Relaxed structures from a DFT study of As on O's site in HfZrO4 (P21)

They can include metastable forms and reference structures, such as a clean host or a free molecule. Learned potentials proposed many of the starting structures, and made any amorphous part.

A periodic cell (AsHf32O127Zr32, charge +6, atomic moments summing to 0.8 μB), relaxed in r2SCAN:
192
Lattice="10.1016 -10.1551 -0.0009 -10.1016 -10.1551 0.0009 -10.097 0 -10.5312" pbc="T T T"
Hf -13.981 -15.234 -10.38
Hf -8.934 -15.227 -10.395
Hf -13.947 -10.169 -10.367
Hf -3.925 -10.106 -10.374
Hf -8.963 -5.102 -10.432
Hf -8.928 -10.165 -10.333
Hf -14.005 -5.11 -10.345
O -7.961 -6.936 -9.874
O -7.84 -16.969 -9.836
O -12.948 -11.967 -9.811
O -7.89 -11.968 -9.783
O -12.95 -6.889 -9.81
O -2.875 -6.838 -9.838
O -7.849 -1.917 -9.672
O -2.618 -11.719 -9.576
O -10.306 -14.016 -9.319
O -5.268 -13.966 -9.307
O -15.339 -8.894 -9.318
O -10.306 -8.871 -9.312
O -5.284 -8.882 -9.323
O -5.257 -3.816 -9.299
O -10.184 -3.639 -9.29
O -10.319 -16.647 -9.185
O -10.311 -6.274 -9.153
O -5.205 -16.5 -9.098
O -15.287 -11.441 -9.123
O -10.278 -11.441 -9.082
O -5.186 -11.419 -9.136
O 0.002 -10.782 -9.105
O -5.261 -6.349 -9.148
O -7.948 -19.488 -8.843
O -2.865 -14.466 -8.654
O -2.92 -9.271 -8.7
O -7.871 -4.615 -8.686
O -7.991 -14.632 -8.572
O -13.007 -14.539 -8.606
O -13.024 -9.473 -8.568
O -7.963 -9.447 -8.578
Zr -8.778 -17.504 -8.088
Zr -8.928 -7.586 -8.067
Zr -3.916 -7.569 -8.063
Zr -13.902 -12.714 -8.048
Zr -8.922 -12.714 -8.029
Zr -3.975 -12.743 -8.043
Zr -13.928 -7.609 -8.043
Zr -8.589 -2.977 -7.889
Zr -1.646 -10.436 -7.818
Zr -16.121 -10.17 -7.77
Zr -11.311 -15.25 -7.73
Zr -6.219 -15.203 -7.707
As 1.145 -10.255 -7.66
Zr -6.267 -10.153 -7.72
Zr -11.262 -10.144 -7.708
Zr -11.312 -5.053 -7.713
Zr -6.131 -5.141 -7.698
O -0.003 -8.9 -7.413
O -12.239 -11.984 -7.167
O -7.196 -12.024 -7.169
O -12.247 -6.88 -7.17
O -7.2 -6.922 -7.166
O -2.201 -6.876 -7.171
O -7.105 -1.778 -7.166
O -7.128 -17.03 -7.129
O -2.232 -12.179 -7.067
O -9.927 -14.005 -6.656
O -4.881 -8.886 -6.67
O -4.859 -13.969 -6.63
O -15.088 -8.86 -6.605
O -9.92 -8.869 -6.628
O -9.982 -3.754 -6.61
O -4.866 -3.804 -6.621
O -9.886 -16.576 -6.483
O -14.905 -11.383 -6.473
O -9.894 -6.314 -6.479
O -4.81 -16.48 -6.443
O -9.892 -11.433 -6.426
O -4.846 -11.43 -6.45
O 0.064 -11.22 -6.351
O -4.865 -6.343 -6.447
O 2.344 -9.526 -6.313
O -7.416 -4.152 -6.166
O -7.248 -14.494 -5.951
O -12.327 -9.374 -5.958
O -2.235 -9.444 -6.044
O -2.207 -4.331 -5.987
O -2.181 -14.544 -5.905
O -7.251 -9.448 -5.933
Hf -1.248 -7.646 -5.476
Hf -6.144 -17.652 -5.358
Hf -11.275 -12.702 -5.428
Hf -6.241 -12.695 -5.401
Hf -6.246 -7.651 -5.423
Hf -11.258 -7.606 -5.413
Hf -6.149 -2.529 -5.412
Hf -1.221 -12.758 -5.319
Hf -8.934 -15.242 -5.098
Hf -3.866 -15.221 -5.058
Hf -8.941 -10.155 -5.052
Hf -3.909 -10.158 -5.07
Hf -8.941 -5.103 -5.062
Hf -3.864 -5.075 -5.083
Hf -13.929 -10.154 -5.042
Hf 1.213 -10.308 -4.747
O -2.811 -6.864 -4.565
O 2.219 -6.873 -4.568
O -2.856 -17.041 -4.526
O 2.247 -12.018 -4.492
O -7.885 -11.946 -4.479
O -2.842 -11.926 -4.503
O -7.893 -6.857 -4.546
O -2.842 -1.793 -4.537
O -0.176 -8.914 -4.167
O 4.836 -8.88 -4.063
O -5.27 -3.829 -4.069
O -0.206 -3.822 -4.068
O -5.255 -13.961 -4.035
O -0.183 -13.996 -4.018
O -10.319 -8.892 -3.995
O -5.241 -8.886 -4.048
O -5.24 -16.492 -3.867
O -0.181 -16.515 -3.868
O 4.868 -11.429 -3.858
O -5.208 -6.356 -3.861
O -0.187 -6.368 -3.895
O -10.295 -11.438 -3.818
O -5.245 -11.429 -3.833
O -0.147 -11.502 -3.733
O 2.185 -14.556 -3.369
O -7.956 -14.512 -3.353
O -2.863 -9.424 -3.372
O -2.91 -19.612 -3.292
O -2.886 -14.492 -3.331
O -7.939 -9.418 -3.318
O 2.256 -9.389 -3.34
O -2.905 -4.367 -3.345
Zr -3.889 -17.767 -2.8
Zr -8.964 -12.733 -2.81
Zr -3.876 -12.687 -2.767
Zr -8.908 -7.618 -2.766
Zr -3.85 -7.607 -2.796
Zr 1.165 -7.591 -2.805
Zr -3.889 -2.551 -2.788
Zr 1.232 -12.787 -2.678
Zr -6.257 -15.23 -2.457
Zr -1.185 -15.216 -2.477
Zr -6.186 -10.095 -2.48
Zr -6.216 -5.093 -2.469
Zr -1.202 -5.123 -2.517
Zr -11.301 -10.164 -2.418
Zr -1.223 -10.175 -2.417
Zr 3.919 -10.159 -2.409
O -2.174 -17.043 -1.92
O -2.189 -11.966 -1.864
O 2.902 -11.955 -1.893
O -7.199 -6.888 -1.902
O -2.159 -6.922 -1.91
O 2.865 -6.886 -1.921
O -2.261 -1.805 -1.839
O -7.468 -11.71 -1.667
O -4.903 -13.96 -1.384
O 0.155 -13.993 -1.376
O -4.795 -8.878 -1.395
O 0.182 -8.91 -1.438
O 5.244 -8.885 -1.378
O 0.119 -3.868 -1.418
O -4.887 -3.815 -1.38
O -4.875 -16.5 -1.216
O 0.19 -16.513 -1.232
O -4.911 -11.43 -1.198
O 5.258 -11.431 -1.168
O -9.879 -8.944 -1.245
O 0.187 -6.375 -1.234
O -4.839 -6.339 -1.202
O 0.068 -1.389 -1.188
O 0.198 -11.455 -1.134
O -2.217 -14.497 -0.706
O 2.793 -14.43 -0.733
O -2.18 -9.427 -0.67
O 2.853 -9.438 -0.693
O 7.905 -9.36 -0.671
O -7.14 -9.317 -0.741
O -2.246 -4.346 -0.709
O 2.794 -4.265 -0.749
Hf -1.273 -17.717 -0.276
Hf 3.855 -12.687 -0.162
Hf -8.627 -10.491 -0.205
Hf -6.168 -7.586 -0.177
Hf -1.169 -7.622 -0.162
Hf 3.832 -7.624 -0.168
Hf -1.278 -2.657 -0.193
Hf -6.183 -12.743 -0.144
Hf -1.173 -12.706 -0.13

A periodic cell (AsHf16O63Zr16, charge +1), relaxed in r2SCAN:
96
Lattice="-0.0046 0 10.5321 10.0993 0 5.2652 -0.0023 10.1551 5.266" pbc="T T T"
As 2.28 0.611 1.876
Zr 1.1 2.805 2.477
O 2.849 3.332 3.403
O 0.249 1.346 3.852
O 0.184 6.357 3.864
O 5.446 1.317 3.996
O 0.146 3.887 4.085
O 2.956 0.698 4.531
O 8.022 0.624 4.61
O 2.857 5.819 4.556
Hf 3.885 2.551 5.099
Hf 1.226 0.039 5.427
Hf 6.332 0.003 5.527
Hf 1.177 5.131 5.453
O 2.07 8.186 5.83
O 7.194 3.224 5.944
O 2.204 3.275 5.981
O 4.846 6.321 6.442
O 4.853 1.259 6.489
O 9.786 1.369 6.48
O 4.852 3.794 6.667
O 7.186 5.731 7.154
O 2.149 5.772 7.21
O 2.171 0.708 7.259
O 7.176 0.686 7.269
Zr 1.179 2.583 7.723
Zr 6.273 7.523 7.699
Zr 1.266 7.721 7.679
Zr 6.196 2.546 7.765
Zr 8.96 0.068 8.083
Zr 3.85 5.06 8.065
Zr 8.893 5.133 8.067
Zr 4.357 10.082 8.22
O 7.947 3.241 8.585
O 3.03 8.229 8.594
O 7.947 8.257 8.554
O 2.884 3.189 8.669
O 0.137 1.291 9.068
O 5.237 6.297 9.113
O 0.21 6.416 9.112
O 5.077 1.246 9.166
O 0.2 3.847 9.312
O 5.248 3.783 9.344
O 0.249 8.963 9.279
O 5.394 8.795 9.425
O 7.909 0.773 9.843
O 2.872 5.788 9.849
O 7.87 5.805 9.819
Hf 8.878 7.569 10.342
O 2.648 0.786 10.441
Hf 8.929 2.577 10.365
Hf 3.879 7.572 10.361
Hf 3.85 2.587 10.459
Hf 6.198 5.079 10.698
Hf 1.143 5.151 10.665
O 7.245 3.283 11.229
O 2.234 8.388 11.223
O 2.172 3.406 11.273
O 7.24 8.299 11.253
O 9.922 1.295 11.704
O 4.858 6.343 11.74
O 9.895 6.371 11.738
O 4.954 1.291 11.765
O 4.84 3.817 11.929
O 9.912 3.835 11.925
O 9.781 8.905 11.854
O 4.902 8.877 11.955
O 7.17 0.681 12.488
O 2.124 5.819 12.452
O 7.204 5.758 12.455
Zr 6.252 2.604 12.985
Zr 1.173 7.637 12.968
Zr 6.271 7.596 13.028
Zr 3.837 5.105 13.335
Zr 8.952 5.135 13.319
Zr 3.917 10.094 13.251
O 7.951 3.259 13.861
O 2.882 8.362 13.868
O 7.961 8.369 13.876
O 5.219 6.347 14.392
O 0.117 8.833 14.47
O 5.224 3.818 14.567
O 5.241 8.881 14.598
O 7.898 5.839 15.081
Hf 8.886 2.596 15.603
Hf 3.844 7.602 15.624
Hf 8.958 7.662 15.586
Hf 0.77 10.115 15.833
Hf 6.209 5.062 15.93
Hf 6.234 10.142 15.936
O 7.286 8.37 16.488
O 9.884 6.413 16.994
O 9.826 3.918 17.133
O 9.947 8.928 17.125
O 4.927 8.852 17.193
Zr 8.879 10.139 18.5

A periodic cell (AsHf32O127Zr32, charge +3), relaxed in r2SCAN:
192
Lattice="10.1016 -10.1551 -0.0009 -10.1016 -10.1551 0.0009 -10.097 0 -10.5312" pbc="T T T"
Hf -13.981 -15.255 -10.39
Hf -8.959 -15.172 -10.409
Hf -13.949 -10.168 -10.375
Hf -3.882 -10.151 -10.372
Hf -8.934 -5.062 -10.356
Hf -8.926 -10.157 -10.349
Hf -13.989 -5.08 -10.347
O -2.871 -6.917 -9.853
O -7.894 -16.976 -9.836
O -12.917 -11.951 -9.826
O -7.904 -11.98 -9.821
O -2.882 -11.965 -9.827
O -12.954 -6.896 -9.823
O -7.895 -6.854 -9.828
O -7.88 -1.717 -9.823
O -10.045 -19.013 -9.316
O -5.277 -13.963 -9.313
O -10.299 -13.916 -9.32
O -15.382 -8.923 -9.278
O -10.306 -8.873 -9.329
O -5.238 -8.88 -9.325
O -10.285 -3.788 -9.318
O -5.227 -3.827 -9.348
O -10.394 -16.414 -9.205
O -0.262 -11.439 -9.215
O -5.234 -16.511 -9.117
O -15.243 -11.489 -9.138
O -10.266 -11.399 -9.11
O -5.243 -11.412 -9.137
O -10.282 -6.332 -9.135
O -5.238 -6.343 -9.133
O -12.998 -14.571 -8.627
O -8.021 -14.637 -8.562
O -2.901 -14.529 -8.607
O -13.054 -9.487 -8.562
O -7.936 -9.441 -8.612
O -2.872 -9.433 -8.622
O -7.925 -4.31 -8.625
Zr -8.927 -17.366 -8.105
Zr -13.878 -12.776 -8.073
Zr -3.907 -12.693 -8.072
Zr -13.934 -7.58 -8.062
Zr -8.914 -7.602 -8.062
Zr -3.879 -7.584 -8.069
Zr -8.905 -2.477 -8.06
Zr -8.921 -12.676 -8.045
Zr -11.309 -15.17 -7.701
Zr -6.224 -15.199 -7.719
Zr -15.925 -10.276 -7.692
Zr -1.289 -10.245 -7.748
Zr -11.271 -10.14 -7.727
Zr -6.229 -10.138 -7.726
As 1.664 -9.705 -7.736
Zr -11.263 -5.05 -7.739
Zr -6.243 -5.058 -7.742
O -12.206 -12.022 -7.201
O -7.191 -11.998 -7.194
O -2.184 -12.005 -7.186
O -12.247 -6.91 -7.187
O -7.205 -6.898 -7.187
O -2.148 -6.901 -7.184
O -7.069 -1.897 -7.218
O -7.185 -17.033 -7.14
O 0.335 -8.902 -6.78
O -4.861 -13.95 -6.652
O -9.911 -8.872 -6.667
O -4.843 -8.878 -6.662
O -9.904 -3.788 -6.671
O -4.864 -3.807 -6.659
O -9.917 -13.944 -6.643
O -14.939 -8.86 -6.576
O -9.943 -16.46 -6.454
O -4.839 -16.475 -6.465
O -14.817 -11.433 -6.463
O -9.889 -11.404 -6.462
O -4.847 -11.409 -6.459
O -9.901 -6.331 -6.47
O -4.848 -6.337 -6.465
O 0.116 -11.443 -6.373
O 2.746 -9.607 -6.173
O -7.244 -14.482 -5.955
O -2.191 -14.505 -5.969
O -7.239 -9.41 -5.959
O -2.146 -9.399 -5.973
O -2.226 -4.311 -5.969
O -12.282 -9.424 -5.946
O -7.244 -4.343 -5.949
Hf -6.174 -17.687 -5.399
Hf -11.259 -12.673 -5.421
Hf -6.217 -12.677 -5.43
Hf -1.199 -12.743 -5.398
Hf -11.264 -7.604 -5.434
Hf -6.218 -7.61 -5.435
Hf -1.24 -7.574 -5.4
Hf -6.222 -2.572 -5.429
Hf -8.921 -15.213 -5.082
Hf -3.867 -15.207 -5.091
Hf -8.919 -10.144 -5.093
Hf -3.876 -10.139 -5.087
Hf -8.928 -5.08 -5.097
Hf -3.9 -5.064 -5.088
Hf -13.928 -10.129 -5.024
Hf 1.113 -10.268 -4.91
O -2.857 -17.029 -4.554
O -7.895 -11.952 -4.56
O -2.846 -11.933 -4.556
O -7.899 -6.883 -4.56
O -2.853 -6.86 -4.551
O 2.199 -6.89 -4.578
O 2.197 -12.003 -4.537
O -2.826 -1.768 -4.536
O -0.191 -13.971 -4.051
O -5.247 -13.945 -4.056
O -10.298 -8.884 -4.072
O -5.244 -8.873 -4.053
O -0.212 -8.889 -4.084
O 4.815 -8.87 -4.056
O -5.256 -3.809 -4.051
O -0.2 -3.808 -4.064
O -5.247 -16.481 -3.885
O -0.19 -16.504 -3.87
O -10.277 -11.424 -3.873
O 4.868 -11.417 -3.881
O -5.227 -6.342 -3.854
O -0.182 -6.347 -3.864
O -5.23 -11.399 -3.848
O -0.171 -11.448 -3.78
O 2.186 -9.444 -3.379
O -2.915 -19.573 -3.308
O 2.15 -14.561 -3.321
O -7.95 -14.532 -3.344
O -2.889 -14.512 -3.348
O -7.945 -9.453 -3.312
O -2.894 -9.43 -3.34
O -2.898 -4.368 -3.342
Zr -3.881 -17.733 -2.788
Zr -8.92 -12.703 -2.82
Zr -3.876 -12.676 -2.789
Zr -8.915 -7.6 -2.81
Zr -3.886 -7.608 -2.771
Zr 1.181 -7.596 -2.793
Zr -3.88 -2.542 -2.794
Zr 1.208 -12.737 -2.742
Zr -6.244 -15.213 -2.46
Zr -1.195 -15.237 -2.471
Zr -11.309 -10.164 -2.504
Zr -6.239 -10.148 -2.454
Zr -6.232 -5.083 -2.453
Zr -1.192 -5.074 -2.466
Zr -1.209 -10.141 -2.433
Zr 3.892 -10.143 -2.446
O -2.16 -17.072 -1.904
O -7.24 -11.959 -1.897
O -2.178 -11.961 -1.906
O 2.899 -11.973 -1.918
O -7.198 -6.929 -1.903
O -2.159 -6.92 -1.921
O 2.891 -6.908 -1.929
O -2.184 -1.835 -1.918
O -4.879 -13.96 -1.408
O 0.159 -13.974 -1.397
O -9.946 -8.908 -1.445
O -4.888 -8.887 -1.368
O 0.185 -8.886 -1.41
O 5.251 -8.877 -1.394
O -4.875 -3.809 -1.383
O 0.167 -3.811 -1.402
O -9.945 -11.461 -1.268
O -4.87 -16.497 -1.219
O 0.207 -16.515 -1.212
O -4.872 -11.426 -1.184
O 0.198 -11.43 -1.176
O 5.247 -11.412 -1.21
O -4.857 -6.348 -1.185
O 0.203 -6.34 -1.206
O -2.209 -14.49 -0.706
O 2.827 -14.459 -0.704
O -2.198 -9.407 -0.68
O 2.85 -9.415 -0.707
O 7.942 -9.447 -0.666
O -2.213 -4.366 -0.691
O 2.833 -4.315 -0.714
O -7.289 -9.401 -0.589
Hf -1.18 -17.78 -0.182
Hf -6.228 -12.714 -0.167
Hf -1.169 -12.683 -0.166
Hf 3.877 -12.679 -0.17
Hf -6.226 -7.61 -0.152
Hf -1.157 -7.598 -0.17
Hf 3.865 -7.617 -0.161
Hf -1.224 -2.572 -0.174
Hf -9.015 -10.239 -0.012

A periodic cell (AsHf16O63Zr16, charge +3), relaxed in r2SCAN:
96
Lattice="-0.0046 0 10.5321 10.0993 0 5.2652 -0.0023 10.1551 5.266" pbc="T T T"
Zr 1.077 2.698 2.51
O 2.871 3.218 3.341
O 0.267 1.275 3.834
O 0.176 6.338 3.87
O 5.5 1.337 4.048
O 0.183 3.84 4.048
O 2.95 0.739 4.482
O 2.823 5.864 4.553
O 8.134 0.559 4.691
Hf 3.895 2.56 5.126
Hf 1.228 0.017 5.422
Hf 1.158 5.116 5.435
Hf 6.347 0.006 5.567
O 7.192 3.237 5.961
O 2.215 3.325 5.969
O 2.218 8.494 5.974
O 4.86 6.324 6.435
O 4.844 1.268 6.519
O 9.818 1.409 6.541
O 4.856 3.804 6.673
O 7.201 5.753 7.15
O 2.175 0.731 7.219
O 2.161 5.86 7.167
O 7.186 0.701 7.284
Zr 1.171 2.59 7.686
Zr 6.27 7.536 7.715
Zr 6.196 2.551 7.776
Zr 1.153 7.618 7.792
Zr 3.845 5.079 8.039
Zr 8.92 0.028 8.125
Zr 8.898 5.115 8.057
Zr 4.326 10.13 8.326
O 7.95 3.242 8.594
O 7.927 8.282 8.575
O 2.909 8.387 8.591
O 2.867 3.235 8.653
O 0.063 1.347 8.984
O 5.197 6.329 9.103
O 0.178 6.365 9.132
O 5.11 1.265 9.195
O 0.182 3.838 9.314
O 5.247 3.819 9.322
O 0.217 8.911 9.316
O 5.369 8.82 9.437
O 2.828 5.824 9.821
O 7.865 5.815 9.811
O 7.899 0.767 9.866
O 2.674 0.686 10.13
Hf 8.864 7.565 10.337
Hf 3.884 2.627 10.392
Hf 8.904 2.568 10.364
Hf 3.86 7.58 10.369
Hf 0.548 0.088 10.493
Hf 6.216 0.012 10.714
Hf 1.148 5.09 10.685
Hf 6.19 5.106 10.694
O 7.23 3.293 11.233
O 2.24 8.385 11.245
O 2.153 3.227 11.279
O 7.245 8.304 11.269
O 9.924 1.281 11.664
O 4.833 6.368 11.737
O 9.902 6.384 11.742
O 4.848 1.332 11.811
As 2.53 0.032 11.856
O 9.895 3.837 11.906
O 4.823 3.854 11.897
O 9.831 8.918 11.885
O 4.901 8.902 11.978
O 2.123 5.758 12.446
O 7.132 0.734 12.507
O 7.182 5.764 12.451
Zr 6.217 2.638 12.983
Zr 1.187 7.611 12.981
Zr 6.256 7.61 13.023
Zr 3.826 5.092 13.33
Zr 8.905 5.109 13.319
Zr 3.88 10.114 13.297
O 7.911 3.277 13.888
O 2.892 8.319 13.891
O 7.955 8.341 13.892
O 5.214 6.349 14.392
O 0.114 8.821 14.472
O 5.193 3.833 14.572
O 5.251 8.888 14.629
O 7.887 5.831 15.088
Hf 8.864 2.633 15.612
Hf 3.934 7.576 15.593
Hf 8.93 7.636 15.629
Hf 6.215 5.056 15.941
O 7.31 8.428 16.524
O 9.902 6.382 16.992
O 9.961 8.907 17.146
O 9.862 3.886 17.165
O 4.956 8.865 17.241
Zr 8.842 10.114 18.444

A periodic cell (AsHf32O127Zr32, charge +3), relaxed in r2SCAN:
192
Lattice="10.1016 -10.1551 -0.0009 -10.1016 -10.1551 0.0009 -10.097 0 -10.5312" pbc="T T T"
Hf -13.965 -15.26 -10.378
Hf -8.931 -15.217 -10.365
Hf -8.914 -10.153 -10.354
Hf -8.93 -5.086 -10.367
Hf -13.932 -10.174 -10.328
Hf -3.856 -10.175 -10.341
Hf -13.989 -5.063 -10.347
O -7.929 -17.115 -9.775
O -12.899 -11.961 -9.829
O -7.889 -11.962 -9.826
O -2.892 -12.026 -9.834
O -12.942 -6.879 -9.819
O -7.876 -6.851 -9.818
O -2.888 -6.915 -9.837
O -7.855 -1.699 -9.806
O -5.254 -13.956 -9.309
O -10.284 -13.935 -9.321
O -15.312 -8.854 -9.255
O -10.291 -8.877 -9.336
O -5.239 -8.89 -9.313
O -0.282 -8.763 -9.263
O -10.275 -3.793 -9.316
O -5.208 -3.841 -9.35
O -0.276 -11.416 -9.18
As -17.645 -10.159 -9.207
O -5.245 -16.482 -9.147
O -10.321 -16.43 -9.144
O -15.216 -11.476 -9.069
O -10.254 -11.407 -9.124
O -5.223 -11.417 -9.116
O -5.223 -6.36 -9.119
O -10.271 -6.335 -9.129
O -12.977 -14.576 -8.626
O -7.967 -14.566 -8.595
O -2.891 -14.547 -8.602
O -2.911 -9.489 -8.574
O -7.927 -9.443 -8.608
O -7.917 -4.311 -8.623
O -13.009 -9.472 -8.549
Zr -13.873 -12.779 -8.055
Zr -8.905 -12.68 -8.057
Zr -13.924 -7.557 -8.071
Zr -8.911 -7.61 -8.059
Zr -9.02 -17.622 -8.015
Zr -3.871 -12.688 -8.046
Zr -3.872 -7.621 -8.038
Zr -8.938 -2.569 -7.998
Zr -11.284 -15.188 -7.702
Zr -6.24 -15.213 -7.722
Zr -11.249 -10.145 -7.719
Zr -6.226 -10.15 -7.727
Zr -1.211 -10.145 -7.684
Zr -11.28 -5.08 -7.727
Zr -6.231 -5.093 -7.743
Zr -15.869 -10.206 -7.48
O -7.223 -17.095 -7.191
O -12.197 -12.02 -7.192
O -7.188 -12 -7.185
O -2.149 -11.987 -7.174
O -12.229 -6.923 -7.177
O -7.204 -6.909 -7.171
O -2.136 -6.919 -7.185
O -7.172 -1.791 -7.197
O -4.86 -13.965 -6.66
O -9.894 -8.877 -6.675
O 0.26 -8.889 -6.693
O -9.917 -3.81 -6.654
O -4.884 -3.835 -6.685
O -9.904 -13.956 -6.647
O -4.854 -8.893 -6.647
O -9.911 -16.476 -6.47
O -4.872 -16.486 -6.489
O -9.866 -11.415 -6.461
O 0.214 -11.424 -6.478
O -14.75 -8.821 -6.495
O -4.846 -6.357 -6.455
O -9.89 -6.337 -6.458
O -14.799 -11.502 -6.362
O -4.844 -11.423 -6.446
O 2.939 -9.434 -6.077
O -7.244 -14.498 -5.961
O -2.191 -14.491 -5.962
O -7.27 -4.327 -5.975
O -2.224 -4.311 -5.969
O -12.214 -9.473 -5.902
O -7.232 -9.417 -5.935
O -2.174 -9.415 -5.94
Hf -6.213 -17.755 -5.425
Hf -11.243 -12.683 -5.427
Hf -6.208 -12.702 -5.437
Hf -1.169 -12.691 -5.423
Hf -11.257 -7.618 -5.426
Hf -6.208 -7.623 -5.427
Hf -1.179 -7.618 -5.409
Hf -6.233 -2.587 -5.423
Hf -8.914 -15.227 -5.082
Hf -3.871 -15.23 -5.104
Hf -8.904 -10.157 -5.095
Hf -3.874 -10.153 -5.085
Hf 1.226 -10.158 -5.109
Hf -8.928 -5.083 -5.084
Hf -3.874 -5.101 -5.083
Hf -13.889 -10.132 -4.976
O -2.858 -17.046 -4.568
O -2.837 -11.951 -4.557
O 2.219 -11.96 -4.573
O 2.204 -6.886 -4.577
O -7.858 -11.943 -4.533
O -7.885 -6.873 -4.543
O -2.846 -6.896 -4.549
O -2.762 -1.742 -4.483
O -5.234 -13.954 -4.061
O -0.188 -13.959 -4.057
O -10.261 -8.89 -4.088
O -5.243 -8.899 -4.051
O -0.172 -8.895 -4.087
O -5.25 -3.828 -4.068
O -0.188 -3.817 -4.062
O 4.836 -8.874 -4.009
O -5.249 -16.481 -3.885
O -0.192 -16.5 -3.863
O -10.241 -11.444 -3.884
O -0.152 -11.414 -3.88
O -0.171 -6.361 -3.872
O -5.208 -11.422 -3.84
O 4.894 -11.427 -3.845
O -5.228 -6.368 -3.841
O 2.191 -9.458 -3.382
O -2.908 -19.542 -3.275
O -7.939 -14.54 -3.347
O -2.887 -14.532 -3.347
O 2.164 -14.541 -3.332
O -2.901 -9.463 -3.318
O -2.893 -4.388 -3.344
O -7.936 -9.457 -3.24
Zr -3.915 -17.713 -2.793
Zr -8.897 -12.723 -2.803
Zr -3.824 -12.7 -2.801
Zr 1.198 -12.678 -2.794
Zr -8.908 -7.582 -2.821
Zr -3.876 -7.64 -2.771
Zr 1.2 -7.629 -2.799
Zr -3.894 -2.563 -2.788
Zr -11.349 -10.221 -2.589
Zr -6.238 -15.231 -2.471
Zr -1.172 -15.205 -2.467
Zr -6.216 -10.215 -2.493
Zr -1.163 -10.156 -2.481
Zr -6.239 -5.091 -2.457
Zr -1.182 -5.106 -2.485
Zr 3.895 -10.149 -2.441
O -2.196 -17.036 -1.907
O -7.199 -12.002 -1.887
O -2.126 -11.999 -1.93
O 2.903 -12.002 -1.921
O -7.209 -6.952 -1.859
O -2.154 -6.938 -1.927
O 2.901 -6.912 -1.926
O -2.211 -1.863 -1.914
O -10.045 -8.827 -1.522
O -4.858 -13.969 -1.405
O 0.207 -13.96 -1.395
O -4.996 -8.903 -1.352
O 0.181 -8.896 -1.411
O 5.294 -8.887 -1.361
O -4.875 -3.822 -1.39
O 0.176 -3.848 -1.404
O 0.105 -1.362 -1.305
O -4.875 -16.494 -1.204
O 0.198 -16.491 -1.202
O -4.831 -11.436 -1.172
O 0.214 -11.417 -1.204
O 5.245 -11.426 -1.181
O -4.833 -6.352 -1.189
O 0.206 -6.365 -1.203
O -2.187 -14.502 -0.696
O 2.867 -14.529 -0.677
O -2.216 -9.41 -0.696
O 2.856 -9.406 -0.709
O -2.206 -4.39 -0.702
O 2.841 -4.305 -0.706
O 8.052 -9.554 -0.614
O -7.422 -9.503 -0.389
Hf -1.236 -17.687 -0.198
Hf -6.135 -12.758 -0.194
Hf -1.135 -12.689 -0.171
Hf 3.88 -12.693 -0.159
Hf -1.162 -7.617 -0.177
Hf 3.882 -7.628 -0.152
Hf -1.255 -2.63 -0.185
Hf -6.186 -7.544 -0.123
Hf -9.554 -10.089 -0.023

A periodic cell (AsHf16O63Zr16, atomic moments summing to 0.6 μB), relaxed in r2SCAN:
96
Lattice="-0.0046 0 10.5321 10.0993 0 5.2652 -0.0023 10.1551 5.266" pbc="T T T"
As 1.94 0.477 1.905
Zr 1.054 2.77 2.491
O 2.861 3.254 3.384
O 0.183 6.342 3.878
O 0.244 1.335 3.981
O 5.341 1.287 3.96
O 0.141 3.871 4.107
O 2.869 5.773 4.542
O 2.955 0.67 4.649
O 7.927 0.693 4.589
Hf 3.853 2.534 5.114
Hf 1.18 0.044 5.445
Hf 1.169 5.125 5.472
O 2.137 8.012 5.854
O 7.228 3.236 5.957
O 2.18 3.267 5.988
O 4.849 6.298 6.446
O 4.846 1.282 6.512
O 4.866 3.791 6.681
O 9.568 1.531 6.75
O 2.141 0.708 7.219
O 2.12 5.728 7.233
O 7.181 5.749 7.18
O 7.123 0.618 7.259
Zr 6.231 7.559 7.718
Zr 1.19 7.696 7.702
Zr 6.246 2.547 7.756
Zr 1.168 2.554 7.759
Zr 3.935 0.065 8.038
Zr 8.966 0.06 8.044
Zr 3.843 5.064 8.073
Zr 8.882 5.127 8.096
Zr 4.131 10.081 8.202
O 2.894 3.224 8.632
O 7.938 3.27 8.631
O 2.983 8.167 8.599
O 7.867 8.307 8.583
O 5.232 6.315 9.128
O 0.195 6.376 9.126
O 0.208 1.196 9.18
O 5.283 1.283 9.176
O 0.201 3.797 9.328
O 5.237 3.801 9.348
O 0.214 8.928 9.274
O 5.298 8.831 9.394
O 7.927 0.73 9.849
O 2.945 0.792 9.808
O 7.869 5.816 9.844
O 2.875 5.756 9.87
Hf 8.923 2.55 10.396
Hf 3.864 2.569 10.4
Hf 3.863 7.57 10.374
Hf 8.875 7.611 10.365
Hf 1.138 5.118 10.67
Hf 6.203 5.066 10.709
Hf 6.254 10.153 10.769
O 7.23 3.26 11.245
O 2.181 8.336 11.232
O 7.192 8.304 11.226
O 2.185 3.34 11.272
O 4.845 6.322 11.74
O 4.828 1.254 11.784
O 9.875 1.297 11.798
O 9.87 6.366 11.756
O 9.854 8.922 11.751
O 4.859 3.792 11.944
O 9.908 3.824 11.944
O 4.82 8.859 11.96
O 7.146 0.68 12.461
O 2.125 5.806 12.457
O 7.191 5.756 12.465
Zr 1.106 7.609 12.898
Zr 6.234 2.562 13.013
Zr 6.239 7.613 12.996
Zr 8.865 0.016 13.307
Zr 3.832 5.047 13.323
Zr 8.916 5.097 13.332
O 7.956 8.307 13.833
O 7.938 3.233 13.876
O 2.667 8.557 14.022
O 5.21 6.336 14.374
O 0.034 8.771 14.382
O 5.221 3.803 14.591
O 5.203 8.879 14.572
O 7.894 5.813 15.097
Hf 1.409 9.744 15.442
Hf 3.933 7.53 15.619
Hf 8.91 7.66 15.577
Hf 8.934 2.507 15.651
Hf 6.217 10.153 15.948
Hf 6.235 5.024 15.954
O 7.219 8.337 16.458
O 9.866 6.419 16.985
O 9.876 8.935 17.104
O 9.863 3.965 17.153
O 4.862 8.839 17.186
